Relaxed structures from a DFT study of these cases:
- an O vacancy with added Se near the interface of amorphous Al2O3 on amorphous InGaZnO4
- an O vacancy near the interface of amorphous Al2O3 on amorphous InGaZnO4

They can include metastable forms and reference structures, such as a clean host or a free molecule. Learned potentials proposed many of the starting structures, and made any amorphous part.

A periodic cell (Al52Ga20In20O157SeZn20, charge +2), relaxed in r2SCAN:
270
Lattice="11 0 0 0 11 0 0 0 25.6374" pbc="T T T"
O 7.524 9.462 0.232
O 0.243 9.903 0.216
Ga 8.279 3.714 0.289
In 2.546 3.952 0.487
Zn 6.917 0.241 0.687
Zn 3.521 0.546 0.68
O 5.667 7.182 0.677
In 9.372 9.081 1.028
Ga 5.673 5.294 1.053
O 8.931 5.303 1.063
In 10.902 6.128 1.127
In 3.543 7.49 1.104
O 5.814 3.23 1.16
O 1.359 7.708 1.154
O 3.82 5.365 1.356
O 9.084 2.648 1.6
Zn 10.993 2.905 1.633
O 0.394 0.966 1.723
O 3.092 2.197 1.673
O 3.277 9.884 1.692
Zn 1.406 9.643 1.812
O 0.905 4.517 2.171
O 5.791 0.297 2.394
O 8.732 10.613 2.424
O 9.613 7.53 2.523
Ga 5.729 2.136 2.555
O 6.38 5.583 2.848
Zn 8.417 5.806 2.903
Ga 10.304 0.326 3.031
O 4.266 7.727 3.11
Ga 2.838 2.06 3.458
Zn 8.833 2.92 3.478
O 0.335 9.743 3.469
In 4.208 9.914 3.547
O 7.114 2.163 3.8
O 1.048 6.738 3.798
O 4.584 2.73 3.914
Zn 4.959 4.74 3.929
Ga 1.322 4.899 3.974
Ga 10.693 7.979 3.95
In 7.323 10.943 4.084
O 9.378 4.586 4.23
O 1.555 3.038 4.258
Zn 2.875 7.142 4.325
In 6.026 7.367 4.261
O 2.904 0.486 4.441
O 10.044 1.478 4.446
O 5.952 9.442 4.545
O 3.196 5.2 4.601
O 7.914 6.942 4.984
Zn 1.452 10.147 5.032
O 2.918 8.908 5.126
Ga 5.871 2.528 5.442
O 8.695 10.044 5.416
O 6.224 4.356 5.496
Zn 0.172 2.893 5.591
O 10.65 8.167 5.76
In 8.325 5.052 5.931
O 6.757 1.007 5.958
O 0.881 4.896 5.986
O 5.033 6.915 6.107
In 9.674 0.54 6.399
Zn 2.994 0.977 6.486
In 2.843 4.131 6.453
In 8.648 8.254 6.542
O 4.313 2.462 6.587
Zn 0.336 6.59 6.706
O 0.661 10.756 6.681
In 3.897 8.419 6.91
O 1.655 2.399 6.996
O 9.824 2.607 7.019
Zn 5.716 5.476 7.285
O 4.205 10.569 7.27
O 9.428 6.368 7.366
O 1.778 7.786 7.59
In 6.449 10.893 7.646
O 7.494 4.449 7.774
O 7.088 8.881 7.801
Ga 0.785 9.353 7.856
O 4.12 4.596 8.071
O 8.51 0.461 8.183
In 8.164 2.6 8.517
Ga 4.532 2.761 8.51
O 6.172 1.898 8.638
In 0.341 2.902 8.586
O 10.143 9.151 8.721
Zn 8.581 5.578 8.981
O 4.231 8.504 9.009
O 6.06 6.235 9.186
O 2.005 9.925 9.237
Ga 3.937 10.44 9.156
O 3.485 1.33 9.412
O 9.595 3.872 9.571
Zn 2.393 7.903 9.593
In 6.317 8.261 9.641
O 1.966 3.665 9.652
O 10.896 1.286 9.842
O 5.772 10.452 9.803
In 9.356 10.931 10.044
Zn 1.603 0.509 10.163
Ga 4.855 5.307 10.201
O 0.644 7.09 10.232
Ga 10.047 7.952 10.167
O 8.441 7.029 10.3
O 4.749 3.464 10.364
Zn 6.189 1.33 10.568
O 8.134 1.627 10.628
O 3.336 6.427 10.611
In 1.498 5.316 10.802
Ga 3.114 2.728 10.976
O 9.801 9.364 11.404
In 9.573 2.894 11.539
O 2.135 1.359 11.762
O 3.328 9.239 11.808
O 0.277 4.042 11.872
O 5.532 5.921 11.936
Zn 7.528 6.373 11.976
Ga 4.297 7.495 11.951
O 5.932 8.502 11.962
O 5.129 1.157 12.159
O 2.836 4.111 12.313
Zn 4.965 10.267 12.331
O 8.378 4.568 12.641
O 10.092 1.219 12.773
Ga 0.915 1.072 13.105
Ga 9.834 8.788 13.185
Al 1.329 3.928 13.284
O 8.268 7.67 13.31
Ga 2.248 8.947 13.315
Zn 4.18 5.073 13.407
O 0.549 7.957 13.381
O 3.361 7.226 13.495
Ga 5.727 1.911 13.687
O 5.558 3.74 13.694
Ga 6.681 8.453 13.866
O 1.344 10.522 13.899
O 7.579 2.239 13.972
Al 7.269 4.015 13.988
Se 9.739 4.638 14.106
O 6.207 10.214 14.066
O 1.165 2.492 14.202
O 1.467 5.295 14.313
O 9.464 9.855 14.61
In 9.129 0.976 14.729
Al 0.713 6.831 14.778
O 7.164 5.495 14.983
O 3.122 9.23 15.018
O 5.656 7.621 15.25
O 5.153 1.405 15.385
O 4.043 5.679 15.365
Al 3.662 7.533 15.382
O 10.231 7.2 15.645
Al 1.896 10.352 15.677
Al 6.086 10.915 15.703
Al 8.638 6.345 15.786
O 2.919 3.387 15.86
Al 1.234 2.501 16.048
Al 2.339 5.084 15.999
Al 5.675 5.693 15.97
O 1.986 6.975 15.965
O 10.356 1.942 16.135
Al 9.778 8.895 16.148
O 7.743 0.237 16.233
O 8.11 8.094 16.247
O 2.074 0.961 16.282
Al 4.432 2.727 16.441
O 0.413 9.62 16.392
O 0.473 4.184 16.48
O 5.659 4.018 16.737
O 5.485 9.723 16.815
Al 9.749 3.483 16.867
O 8.79 5.052 17.044
Al 6.476 8.173 16.956
O 7.996 2.732 17.243
O 3.994 7.661 17.319
O 6.504 6.337 17.434
Al 7.2 4.258 17.61
O 2.667 10.117 17.645
Al 7.841 1.081 17.794
O 2.495 5.187 17.803
O 4.173 1.874 17.94
Al 4.154 9.304 17.883
O 1.372 2.464 18.113
Al 0.917 9.524 18.099
Al 2.516 0.996 18.153
Al 2.678 6.86 18.26
Al 1.075 4.285 18.471
O 10.081 9.015 18.499
O 10.123 3.381 18.639
O 1.304 7.902 18.603
O 6.413 0.499 18.654
O 9.3 0.738 18.736
O 6.758 8.486 18.713
O 10.996 5.66 18.849
O 0.809 0.124 18.902
Al 10.831 1.746 18.906
Al 7.147 6.749 19.152
O 7.42 4.67 19.324
Al 9.368 4.973 19.323
Al 10.626 7.352 19.268
O 8.874 6.757 19.368
Al 5.03 1.465 19.484
O 4.521 9.312 19.643
Al 9.436 10.22 19.659
Al 6.345 9.93 19.813
O 3.262 0.813 19.902
O 3.414 6.72 19.896
O 1.818 4.202 20.261
O 5.905 6.346 20.356
O 5.912 2.761 20.45
O 7.953 10.175 20.532
O 0.404 1.827 20.597
Al 4.793 7.714 20.736
Al 0.96 0.098 20.785
Al 6.086 4.581 20.788
O 5.512 0.315 20.895
O 2.045 9.672 20.864
O 9.725 4.651 21.017
Al 2.894 5.433 20.977
O 0.044 7.402 20.998
Al 3.724 10.412 20.979
O 10.411 10.28 21.09
O 6.17 8.741 21.448
Al 1.306 3.006 21.464
O 4.314 4.545 21.616
Al 6.535 1.625 21.816
Al 1.622 8.095 21.761
Al 0.027 5.732 21.851
O 3.593 8.192 22.016
O 1.808 6.237 22.121
O 8.2 2.303 22.247
Al 7.548 9.584 22.151
O 7.127 4.821 22.301
Al 8.79 4.134 22.421
O 2.666 2.401 22.489
O 0.983 0.333 22.593
O 0.481 3.981 22.644
O 3.837 10.887 22.785
Al 4.093 3.353 22.913
Al 10.565 10.162 22.891
O 6.954 0.078 23.027
O 9.013 9.04 23.013
O 5.562 2.376 23.131
O 9.775 5.891 23.15
Al 2.443 0.815 23.322
O 0.711 8.753 23.276
Al 4.112 7.877 23.647
Al 6.539 5.736 23.706
O 4.978 6.398 23.654
Al 9.249 7.423 23.777
Al 5.318 10.801 23.765
Al 8.647 1.661 23.858
O 9.956 0.499 24.191
O 9.288 3.493 24.185
O 7.545 7.135 24.201
Al 0.07 3.941 24.316
O 5.332 9.093 24.252
O 4.017 3.461 24.686
O 2.812 8.055 24.802
O 2.125 0.54 24.991
Al 5.68 2.637 25.011
Al 1.019 8.365 25.015
O 6.669 4.581 25.085
O 7.471 1.936 25.189
O 0.976 5.154 25.201
Al 6.524 8.196 25.203
O 5.175 0.792 25.252
O 0.562 2.584 25.34
O 10.226 7.648 25.252
Al 0.406 0.746 25.481

A periodic cell (Al52Ga20In20O157SeZn20, charge +1, net moment 1 μB), relaxed in r2SCAN:
270
Lattice="11 0 0 0 11 0 0 0 25.6374" pbc="T T T"
O 0.253 9.897 0.226
Ga 8.271 3.687 0.314
O 7.551 9.454 0.268
In 2.55 3.946 0.511
Zn 6.883 0.217 0.692
Zn 3.531 0.545 0.7
O 5.684 7.161 0.663
O 8.954 5.279 1.042
Ga 5.684 5.282 1.086
In 10.927 6.114 1.131
In 3.571 7.499 1.117
O 1.381 7.699 1.142
In 9.398 9.075 1.082
O 5.848 3.216 1.191
O 3.83 5.37 1.352
O 9.067 2.633 1.64
O 0.388 0.95 1.744
O 3.088 2.194 1.673
Zn 10.977 2.883 1.656
O 3.333 9.85 1.68
Zn 1.459 9.644 1.79
O 0.916 4.484 2.175
O 5.817 0.284 2.389
O 9.663 7.479 2.525
Ga 5.832 2.111 2.593
O 8.801 10.535 2.561
O 6.431 5.568 2.866
Zn 8.462 5.744 2.895
Ga 10.372 0.302 3.116
O 4.379 7.725 3.107
O 0.406 9.702 3.443
Ga 2.911 2.047 3.468
In 4.333 9.919 3.523
Zn 8.898 2.855 3.552
O 1.157 6.725 3.733
O 7.181 2.088 3.859
O 4.653 2.716 3.915
Ga 10.778 7.929 3.926
Zn 5.055 4.719 4.005
Ga 1.393 4.882 3.962
O 9.382 4.567 4.236
O 1.641 3.025 4.289
Zn 2.971 7.132 4.316
In 6.123 7.361 4.302
In 7.465 10.937 4.255
O 2.991 0.457 4.404
O 10.107 1.444 4.525
O 3.27 5.197 4.593
O 6.065 9.433 4.556
Zn 1.572 10.097 4.943
O 8.001 6.971 5.051
O 3.055 8.888 5.112
Ga 5.859 2.474 5.499
O 6.28 4.283 5.543
Zn 0.178 2.866 5.587
O 10.765 8.166 5.714
O 8.808 10.136 5.681
O 0.908 4.893 5.911
O 6.724 0.967 6.035
In 8.347 5.052 5.952
O 5.152 6.865 6.157
In 2.856 4.108 6.418
Zn 2.916 0.93 6.551
O 4.263 2.413 6.58
O 0.939 10.781 6.632
Zn 0.433 6.586 6.663
In 8.79 8.268 6.651
In 9.871 0.508 6.769
In 4.058 8.428 6.896
O 1.617 2.459 7.037
O 9.768 2.639 7.029
O 9.557 6.319 7.331
O 4.257 10.556 7.308
Zn 5.741 5.479 7.444
O 1.939 7.72 7.518
Ga 0.981 9.311 7.745
O 7.509 4.56 7.837
O 7.102 8.845 7.848
In 6.537 10.888 7.759
O 4.096 4.566 8.064
O 8.501 0.497 8.432
O 10.256 9.085 8.356
Ga 4.486 2.755 8.503
In 8.128 2.678 8.582
In 0.29 2.99 8.607
O 6.137 1.941 8.661
Zn 8.769 5.58 8.977
O 4.305 8.459 9.016
O 2.08 9.841 9.235
Ga 3.974 10.399 9.178
O 10.979 1.041 9.279
O 3.468 1.331 9.387
O 6.031 6.188 9.44
Zn 2.483 7.811 9.521
O 9.63 3.901 9.619
In 6.345 8.238 9.7
O 1.872 3.704 9.754
Ga 10.164 8.172 9.942
O 5.756 10.459 9.912
Zn 1.629 0.523 9.999
O 8.578 7.22 10.081
O 0.667 7.164 10.159
In 9.418 0.359 10.445
O 4.671 3.455 10.441
Ga 4.826 5.282 10.429
Zn 6.101 1.429 10.605
O 8.012 1.91 10.68
O 3.292 6.412 10.714
In 1.366 5.369 10.857
Ga 3.028 2.734 10.988
O 9.905 9.478 11.285
O 2.082 1.31 11.671
Zn 8.217 6.549 11.816
In 9.134 3.182 11.939
O 3.362 9.268 11.874
O 10.973 4.349 12.006
O 7.689 4.761 11.963
O 5.896 8.36 12.003
Ga 4.192 7.48 12.082
O 5.12 1.181 12.225
O 5.212 5.796 12.31
Zn 5.02 10.281 12.316
O 10.142 1.21 12.383
O 2.604 4.045 12.354
Ga 0.879 1.073 13.012
Ga 9.907 8.935 13.076
Al 6.5 4.913 13.227
O 8.357 7.821 13.22
Al 1.08 3.953 13.301
Ga 2.236 9.02 13.341
O 0.532 8.017 13.35
O 7.74 1.986 13.581
Zn 3.785 4.883 13.625
O 3.167 7.276 13.578
Ga 5.915 1.953 13.685
O 5.406 3.699 13.783
Ga 6.663 8.398 13.838
O 1.286 10.568 13.912
O 6.213 10.161 14.062
O 0.965 2.477 14.185
O 1.325 5.285 14.347
Se 9.429 4.239 14.411
O 9.493 9.955 14.526
Al 0.691 6.878 14.742
In 9.102 1.038 14.799
O 7.055 5.692 14.764
O 3.057 9.27 15.076
O 5.57 7.661 15.249
O 5.251 1.434 15.376
O 3.961 5.706 15.416
Al 3.574 7.559 15.423
O 10.146 7.194 15.507
Al 8.566 6.346 15.737
Al 1.828 10.374 15.705
Al 6.083 10.898 15.678
O 2.9 3.398 15.795
Al 5.633 5.726 15.949
O 1.896 6.975 15.999
Al 9.727 8.911 15.995
Al 1.217 2.491 16.062
Al 2.221 5.08 16.067
O 8.065 8.139 16.165
O 7.742 0.2 16.253
O 2.087 0.979 16.276
O 10.388 1.869 16.26
Al 4.442 2.736 16.388
O 0.337 9.612 16.407
O 0.528 4.171 16.561
O 5.647 4.06 16.71
Al 9.73 3.507 16.813
O 5.442 9.75 16.821
Al 6.442 8.209 16.936
O 8.707 5.091 17.038
O 7.977 2.709 17.231
O 3.935 7.679 17.336
O 6.487 6.389 17.383
Al 7.177 4.224 17.598
O 2.608 10.127 17.662
Al 7.824 1.067 17.807
O 2.489 5.188 17.849
O 4.173 1.901 17.912
Al 4.107 9.325 17.886
O 1.379 2.457 18.149
Al 0.852 9.518 18.129
Al 2.513 1.009 18.16
Al 2.653 6.863 18.302
Al 1.052 4.278 18.495
O 10.094 3.396 18.613
O 1.283 7.904 18.63
O 10.078 9.014 18.608
O 6.394 0.496 18.663
O 6.751 8.501 18.696
O 9.265 0.746 18.774
O 0.769 0.126 18.921
Al 10.803 1.75 18.884
O 10.97 5.667 18.861
Al 7.126 6.756 19.124
O 7.386 4.667 19.306
Al 9.344 4.971 19.33
Al 10.599 7.356 19.306
O 8.845 6.751 19.389
Al 5.021 1.473 19.472
O 4.502 9.313 19.644
Al 9.418 10.237 19.704
Al 6.327 9.931 19.817
O 3.27 0.818 19.884
O 3.392 6.725 19.93
O 1.791 4.212 20.289
O 5.885 6.349 20.332
O 5.903 2.761 20.451
O 0.377 1.84 20.595
O 7.926 10.177 20.552
Al 4.778 7.715 20.747
Al 0.922 0.111 20.802
Al 6.074 4.586 20.784
O 5.494 0.317 20.9
O 2.023 9.692 20.881
O 9.71 4.644 21.024
Al 2.879 5.431 21.005
O 0.034 7.394 21.03
Al 3.71 10.42 20.983
O 10.379 10.305 21.14
Al 1.287 3 21.478
O 6.156 8.734 21.452
O 4.305 4.539 21.621
Al 6.524 1.621 21.818
Al 1.614 8.102 21.78
Al 0.021 5.722 21.87
O 3.582 8.212 22.025
O 1.802 6.24 22.152
Al 7.533 9.573 22.166
O 8.19 2.297 22.254
O 7.118 4.823 22.3
Al 8.779 4.128 22.432
O 2.659 2.403 22.497
O 0.97 0.356 22.611
O 0.466 3.974 22.66
O 3.827 10.89 22.795
Al 4.09 3.35 22.925
Al 10.553 10.17 22.926
O 6.944 0.074 23.032
O 8.999 9.032 23.032
O 5.559 2.375 23.137
O 9.766 5.883 23.165
Al 2.436 0.82 23.34
O 0.709 8.764 23.291
O 4.977 6.4 23.622
Al 6.533 5.73 23.717
Al 4.122 7.883 23.65
Al 9.249 7.417 23.797
Al 5.311 10.803 23.769
Al 8.641 1.657 23.866
O 9.944 0.489 24.211
O 9.277 3.48 24.191
O 7.545 7.124 24.212
Al 0.059 3.927 24.334
O 5.353 9.094 24.261
O 4.018 3.455 24.699
O 2.826 8.063 24.804
O 2.125 0.54 25.01
Al 5.684 2.642 25.027
Al 1.029 8.36 25.023
O 6.656 4.562 25.088
O 7.469 1.923 25.199
O 0.985 5.137 25.204
Al 6.546 8.197 25.22
O 5.171 0.792 25.252
O 10.233 7.646 25.265
O 0.539 2.57 25.357
Al 0.404 0.738 25.507

A periodic cell (Al52Ga20In20O157SeZn20), relaxed in r2SCAN:
270
Lattice="11 0 0 0 11 0 0 0 25.6374" pbc="T T T"
O 0.275 9.898 0.235
Ga 8.272 3.718 0.301
O 7.573 9.465 0.266
In 2.567 3.955 0.491
Zn 6.872 0.232 0.622
Zn 3.582 0.532 0.701
O 5.71 7.162 0.658
O 8.962 5.308 1.047
Ga 5.694 5.285 1.095
In 3.589 7.51 1.097
O 1.392 7.696 1.143
In 9.415 9.077 1.105
O 5.876 3.236 1.182
In 10.944 6.122 1.161
O 3.838 5.384 1.338
O 3.102 2.221 1.617
O 9.061 2.646 1.601
Zn 10.972 2.876 1.637
O 3.377 9.766 1.576
O 0.418 0.955 1.725
Zn 1.502 9.643 1.8
O 5.704 0.315 2.211
O 0.907 4.461 2.2
Ga 5.838 2.097 2.569
O 9.704 7.494 2.561
O 8.861 10.494 2.624
O 6.436 5.567 2.879
Zn 8.477 5.76 2.905
Ga 10.438 0.294 3.112
O 4.408 7.718 3.103
Ga 2.93 2.041 3.412
In 4.43 9.911 3.418
Zn 8.867 2.842 3.515
O 0.484 9.711 3.483
O 1.168 6.709 3.746
O 7.176 1.996 3.84
O 4.663 2.708 3.894
Zn 5.059 4.713 4.031
Ga 1.383 4.851 3.976
Ga 10.838 7.959 3.96
O 3.044 0.37 4.107
O 9.323 4.547 4.232
O 1.71 2.985 4.348
Zn 2.983 7.135 4.305
In 6.157 7.371 4.279
O 10.091 1.489 4.431
O 6.195 9.454 4.429
In 7.633 10.956 4.391
O 3.261 5.194 4.596
Zn 1.736 10.204 4.93
O 8.024 6.964 5.054
O 3.118 8.872 5.127
Ga 5.794 2.4 5.506
O 6.255 4.203 5.549
Zn 0.135 2.732 5.585
O 10.802 8.138 5.769
O 0.845 4.812 5.874
In 8.297 5.024 5.947
O 8.908 10.169 5.852
O 6.735 0.96 6.098
O 5.22 6.822 6.138
In 2.81 3.998 6.35
O 4.192 2.307 6.568
Zn 0.403 6.485 6.65
In 8.787 8.232 6.667
O 1.066 10.731 6.672
In 4.093 8.345 6.897
Zn 2.824 0.888 7.028
O 1.517 2.447 7.09
O 9.71 2.505 7.076
In 9.971 0.362 7.165
O 9.534 6.287 7.344
O 4.328 10.44 7.337
Zn 5.694 5.418 7.457
O 1.971 7.571 7.495
Ga 1.012 9.145 7.633
O 7.475 4.543 7.831
In 6.499 10.835 7.799
O 7.094 8.787 7.877
O 4.037 4.503 8.003
O 10.28 9.113 8.322
Ga 4.423 2.728 8.516
O 8.399 0.425 8.6
In 8.06 2.65 8.587
In 0.203 3.021 8.632
O 6.068 1.916 8.704
Zn 8.72 5.57 8.993
O 4.315 8.352 9.026
O 3.35 1.206 9.131
O 10.918 0.989 9.226
O 2.068 9.75 9.187
Ga 3.966 10.27 9.207
O 5.984 6.097 9.469
Zn 2.472 7.743 9.508
O 9.55 3.887 9.61
In 6.35 8.149 9.734
O 1.767 3.747 9.773
Zn 1.598 0.458 9.922
Ga 10.138 8.218 9.934
O 5.712 10.396 9.979
O 0.625 7.191 10.123
O 8.562 7.228 10.096
O 4.514 3.403 10.446
Ga 4.784 5.235 10.504
In 9.372 0.415 10.553
Zn 6.06 1.398 10.634
O 7.946 1.96 10.71
O 3.246 6.386 10.74
In 1.306 5.424 10.926
Ga 2.845 2.845 11.058
O 9.888 9.503 11.293
O 2.081 1.274 11.578
O 3.38 9.256 11.841
O 7.572 4.79 11.923
Zn 8.296 6.508 11.857
In 9.015 3.213 12.019
O 10.81 4.536 11.984
O 5.897 8.263 12.042
Ga 4.158 7.428 12.128
O 5.088 1.128 12.242
O 10.199 1.298 12.337
Zn 5.07 10.219 12.291
O 2.394 4.059 12.416
O 5.082 5.718 12.362
Ga 0.928 1.138 12.99
Ga 9.918 8.952 13.086
Al 6.442 4.925 13.247
O 8.395 7.811 13.235
Ga 2.268 9.082 13.336
Al 0.732 4.071 13.427
O 0.554 8.07 13.357
O 7.736 1.778 13.499
O 3.132 7.361 13.619
Ga 5.933 1.89 13.676
O 5.419 3.637 13.793
Zn 3.674 4.615 13.755
Ga 6.683 8.351 13.875
O 1.317 10.627 13.898
O 6.232 10.121 14.069
O 1.006 2.508 14.181
Se 9.425 4.201 14.413
O 1.388 5.357 14.372
O 9.512 9.991 14.523
O 6.992 5.778 14.731
In 9.119 1.084 14.836
Al 0.738 6.941 14.759
O 3.074 9.329 15.1
O 5.543 7.701 15.293
O 5.281 1.421 15.389
O 3.956 5.739 15.408
Al 3.581 7.603 15.432
O 10.165 7.221 15.492
Al 8.59 6.329 15.644
Al 1.832 10.42 15.696
Al 6.119 10.886 15.673
O 2.957 3.433 15.753
Al 1.247 2.519 16.043
Al 5.619 5.78 15.954
Al 9.727 8.93 15.983
Al 2.239 5.121 16.076
O 1.909 7.029 16.056
O 8.06 8.145 16.123
O 7.769 0.207 16.272
O 2.121 1.016 16.277
O 10.428 1.886 16.294
Al 4.489 2.75 16.375
O 0.345 9.645 16.4
O 0.585 4.191 16.574
O 5.669 4.093 16.687
Al 9.756 3.546 16.784
O 5.47 9.777 16.846
Al 6.456 8.224 16.943
O 8.725 5.131 17.01
O 7.99 2.738 17.231
O 6.487 6.405 17.398
O 3.952 7.712 17.35
Al 7.201 4.268 17.573
O 2.619 10.165 17.678
Al 7.837 1.101 17.811
O 4.199 1.939 17.909
O 2.524 5.21 17.857
Al 4.118 9.359 17.882
Al 0.861 9.549 18.121
Al 2.54 1.042 18.155
O 1.411 2.48 18.163
Al 2.654 6.897 18.283
Al 1.076 4.301 18.485
O 10.116 3.43 18.594
O 1.293 7.942 18.643
O 10.083 9.04 18.599
O 6.412 0.523 18.668
O 6.781 8.522 18.7
O 9.274 0.782 18.782
O 0.767 0.148 18.923
Al 10.82 1.78 18.865
O 10.996 5.697 18.854
Al 7.147 6.773 19.12
O 7.409 4.696 19.291
Al 9.369 4.996 19.319
Al 10.614 7.384 19.303
O 8.866 6.772 19.395
Al 5.044 1.501 19.466
O 4.521 9.342 19.642
Al 9.435 10.267 19.697
Al 6.345 9.955 19.809
O 3.291 0.849 19.876
O 3.402 6.757 19.919
O 1.801 4.237 20.288
O 5.902 6.373 20.329
O 5.931 2.787 20.437
O 7.943 10.198 20.547
O 0.384 1.867 20.589
Al 4.791 7.739 20.735
Al 0.927 0.138 20.799
Al 6.095 4.609 20.769
O 5.512 0.345 20.897
O 2.036 9.722 20.88
O 9.735 4.661 21.015
Al 2.893 5.459 20.988
O 0.049 7.418 21.029
Al 3.721 10.448 20.967
O 10.39 10.325 21.14
Al 1.3 3.022 21.473
O 6.168 8.757 21.45
O 4.32 4.561 21.596
Al 6.546 1.645 21.808
Al 1.63 8.125 21.776
Al 0.039 5.744 21.864
O 3.595 8.228 22.018
O 1.818 6.26 22.145
O 8.216 2.312 22.245
Al 7.552 9.589 22.156
O 7.141 4.844 22.285
Al 8.8 4.147 22.421
O 2.676 2.422 22.488
O 0.982 0.381 22.609
O 0.484 3.995 22.661
O 3.833 10.902 22.772
Al 4.107 3.378 22.904
Al 10.567 10.186 22.925
O 6.956 0.086 23.02
O 9.014 9.047 23.027
O 5.585 2.422 23.109
O 9.782 5.904 23.156
Al 2.453 0.838 23.336
O 0.719 8.783 23.292
O 4.995 6.408 23.605
Al 4.13 7.885 23.64
Al 6.552 5.746 23.706
Al 5.318 10.802 23.735
Al 9.265 7.435 23.798
Al 8.666 1.677 23.861
O 9.959 0.498 24.209
O 9.291 3.501 24.183
O 7.559 7.142 24.202
Al 0.072 3.937 24.334
O 5.359 9.101 24.26
O 4.04 3.493 24.675
O 2.823 8.033 24.778
O 2.154 0.544 25.005
Al 5.697 2.663 25
Al 1.036 8.362 25.026
O 6.676 4.579 25.074
O 5.167 0.826 25.18
O 7.475 1.936 25.171
O 0.987 5.14 25.222
Al 6.563 8.21 25.218
O 0.551 2.571 25.339
O 10.241 7.654 25.272
Al 0.435 0.737 25.501
